Relaxed structures: Fm-3m TaC(100) on I41/amd Mo2N(001)

2 cells of TaC(100) on 1 of Mo2N(001), with [010] along [100]; the film is strained by −4.5% and −4.5% in the plane and +1.1% along its normal. The learned potential PET-MAD placed the film on the substrate, for up to three pairs of terminations. DFT then relaxed up to 6 Å on each side of the interface, with the rest of the substrate held and the rest of the film rigid, and the same atoms of each slab alone.

The interface (12 C, 12 Mo, 6 N and 12 Ta atoms), relaxed in r2SCAN+rVV10:
42
Lattice="4.2552 0 0 0 4.2552 0 0 0 38.4" pbc="T T F"
N 4.229 2.052 7.363
Mo 2.103 2.256 7.658
Mo 4.241 4.224 7.706
Mo 2.104 0.007 9.415
Mo 4.226 2.08 9.533
N 2.089 2.107 9.655
N 2.077 0.001 11.541
Mo 4.221 0.022 11.46
Mo 2.145 2.131 11.725
Mo 0.016 2.13 13.363
Mo 2.083 4.253 13.623
N 4.231 4.255 13.555
N 4.252 2.137 15.425
Mo 2.143 2.122 15.458
Mo 4.093 0.011 15.663
Mo 1.927 0.006 17.493
N 1.846 2.137 17.471
Mo 3.987 2.145 17.523
Ta 4.042 0.01 19.638
Ta 1.927 2.138 19.615
C 1.915 0.011 19.7
C 4.051 2.138 19.723
C 4.043 0.011 21.891
C 1.917 2.139 21.911
Ta 1.916 0.011 21.992
Ta 4.043 2.139 21.956
Ta 4.044 0.011 24.179
Ta 1.917 2.139 24.183
C 4.045 2.139 24.246
C 1.917 0.011 24.253
Ta 1.917 0.011 26.512
C 4.044 0.011 26.512
C 1.916 2.139 26.512
Ta 4.045 2.139 26.512
Ta 4.041 0.012 28.712
Ta 1.913 2.14 28.712
C 1.911 0.012 28.8
C 4.039 2.139 28.8
Ta 1.918 0.015 30.89
Ta 4.045 2.142 30.89
C 4.045 0.014 31.165
C 1.917 2.142 31.165

The strained slab of Fm-3m TaC(100) alone (12 C and 12 Ta atoms), relaxed in r2SCAN+rVV10:
24
Lattice="4.2552 0 0 0 4.2552 0 0 0 25.6" pbc="T T F"
C 4.106 2.122 7.002
C 1.978 4.25 7.002
Ta 1.978 2.122 7.241
Ta 4.106 4.25 7.241
C 1.978 2.122 9.325
C 4.105 4.25 9.325
Ta 4.105 2.122 9.453
Ta 1.978 4.25 9.453
Ta 1.979 2.123 11.594
Ta 4.107 4.251 11.594
C 4.107 2.123 11.703
C 1.979 4.251 11.703
C 1.977 2.122 13.938
Ta 4.106 2.122 13.937
Ta 1.978 4.25 13.937
C 4.105 4.25 13.938
Ta 1.974 2.123 16.137
Ta 4.102 4.251 16.137
C 4.1 2.123 16.226
C 1.972 4.25 16.226
Ta 4.107 2.126 18.316
Ta 1.979 4.253 18.316
C 1.978 2.125 18.59
C 4.106 4.253 18.59
